Relaxed point defects in Cu2HgGeS4 (Pmn21)

Each is one defect in a periodic cell, named by the atoms that it adds and removes. Nearby atoms may have rearranged, and its site needn't be the most stable one. Unless it was free, the lattice is the bulk crystal's, which may come from another functional.

One interstitial C atom (CCu16Ge8Hg8S32, charge +1, atomic moments summing to 0.7 μB), loosely relaxed in r2SCAN:
65
Lattice="7.7042 6.544 -6.3155 7.7042 -6.544 -6.3155 -7.7042 6.544 -6.3155" pbc="T T T"
Cu 5.78 5.402 -15.804
Ge 3.838 8.667 -15.762
S 3.853 4.277 -15.226
S 7.728 4.683 -14.868
S 5.534 7.488 -14.845
Cu 13.106 0.82 -12.691
Cu 5.812 1.131 -12.687
Cu 9.585 1.139 -12.685
Cu 1.976 1.467 -12.734
Hg 3.946 4.342 -12.681
Ge 0.192 4.53 -12.702
Cu 1.984 7.758 -12.653
Ge 7.753 4.459 -12.625
Cu 5.836 7.694 -12.56
Ge 0.002 11.003 -12.631
C 0.524 2.622 -12.317
S 7.698 2.279 -12.075
S 0.058 8.827 -12.071
S 1.896 5.634 -11.788
S 3.927 1.938 -11.704
S 11.449 1.963 -11.698
S 5.996 5.555 -11.743
S 3.9 8.518 -11.7
S -0.566 1.751 -11.517
Cu 1.951 -1.133 -9.545
Cu 5.772 -1.062 -9.506
Cu 9.686 -1.08 -9.509
Ge 3.876 2.121 -9.457
Hg 7.706 2.313 -9.531
Cu -1.885 5.437 -9.504
Cu 5.776 5.411 -9.48
Cu 1.958 5.467 -9.511
Ge -3.816 8.648 -9.476
Ge 3.859 8.686 -9.461
Hg 0.012 8.864 -9.53
S 3.876 -2.225 -8.908
Hg -0.017 2.215 -8.904
S -3.797 4.302 -8.906
S 3.851 4.299 -8.917
S 7.732 -1.818 -8.623
S 2.147 0.967 -8.589
S 5.647 1.048 -8.597
S 9.772 1.047 -8.606
S 7.722 4.68 -8.553
S -2.044 7.569 -8.63
S 2.086 7.595 -8.627
S 5.622 7.557 -8.61
S 0.042 4.68 -8.54
Hg 3.972 -2.204 -6.362
Hg 3.703 4.129 -6.396
Cu 1.937 1.133 -6.301
Cu 5.877 1.099 -6.319
Hg -3.921 4.356 -6.341
Ge 0.006 4.491 -6.268
S 0.041 2.304 -5.683
S 6.072 -1.051 -5.459
S 1.822 -1.012 -5.46
S -5.964 5.629 -5.486
S -1.776 5.564 -5.463
S 1.794 5.568 -5.463
S 3.917 1.818 -5.39
S 5.831 5.337 -5.442
Cu 1.966 -1.166 -3.188
Hg 0.017 2.311 -3.1
S 2.116 0.994 -2.329

One interstitial C atom (CCu16Ge8Hg8S32, charge +3, atomic moments summing to 0.8 μB), relaxed in r2SCAN:
65
Lattice="7.7042 6.544 -6.3155 7.7042 -6.544 -6.3155 -7.7042 6.544 -6.3155" pbc="T T T"
Cu 5.825 5.462 -15.819
S 3.91 4.324 -15.265
S 5.594 7.552 -14.893
S 7.626 4.587 -14.728
Hg 3.804 4.59 -12.76
Cu 5.905 1.141 -12.716
Cu 9.66 1.145 -12.619
Cu 13.535 1.173 -12.607
Cu 2.05 1.324 -12.582
Cu 1.835 7.734 -12.598
Cu 5.708 7.677 -12.628
Ge 7.643 4.434 -12.495
S 0.012 2.376 -12.102
S -0.106 8.786 -12.071
S 7.753 2.251 -12.004
S 4.07 2.152 -11.917
S 11.58 1.917 -11.689
S 1.734 5.613 -11.747
S 5.922 5.589 -11.682
S 3.786 8.422 -11.663
S 1.743 11.534 -11.269
C 1.902 0.13 -11.109
Ge 3.932 2.187 -9.695
Hg -0.407 2.519 -9.623
Cu 9.696 -1.099 -9.472
Cu 5.89 -1.032 -9.5
S 2.104 0.619 -9.475
Ge 11.51 2.094 -9.45
Hg 7.705 2.193 -9.474
Cu -1.904 5.394 -9.502
Cu 1.976 5.481 -9.485
Hg 0.003 8.764 -9.515
Cu 5.759 5.379 -9.424
Ge 3.902 8.594 -9.409
Ge -3.827 8.668 -9.421
S -3.833 4.288 -8.878
S 3.805 4.27 -8.903
S 4.124 -2.339 -8.814
Cu 2.066 -1.626 -8.757
S 7.768 -1.876 -8.592
S 5.527 1.035 -8.624
S 9.774 1.007 -8.555
S 7.718 4.623 -8.551
S -2.067 7.529 -8.642
S 5.652 7.492 -8.566
S 2.094 7.583 -8.575
S 0.061 4.712 -8.536
Ge 7.688 -1.99 -6.353
Cu 5.675 1.159 -6.363
Hg -3.411 4.078 -6.419
Hg 3.849 -2.231 -6.251
Hg 3.886 4.302 -6.338
Ge 7.614 4.399 -6.344
Ge 0.076 4.501 -6.284
S -0.099 2.31 -5.763
Cu 1.746 1.148 -5.651
S 5.926 -0.937 -5.463
S 1.759 -1.043 -5.353
S 3.797 1.936 -5.354
S -1.706 5.612 -5.443
S 1.835 5.569 -5.433
S 5.962 5.591 -5.444
Hg -0.042 2.26 -3.168
Cu 1.961 -1.083 -3.056
S 2.085 1.066 -2.206
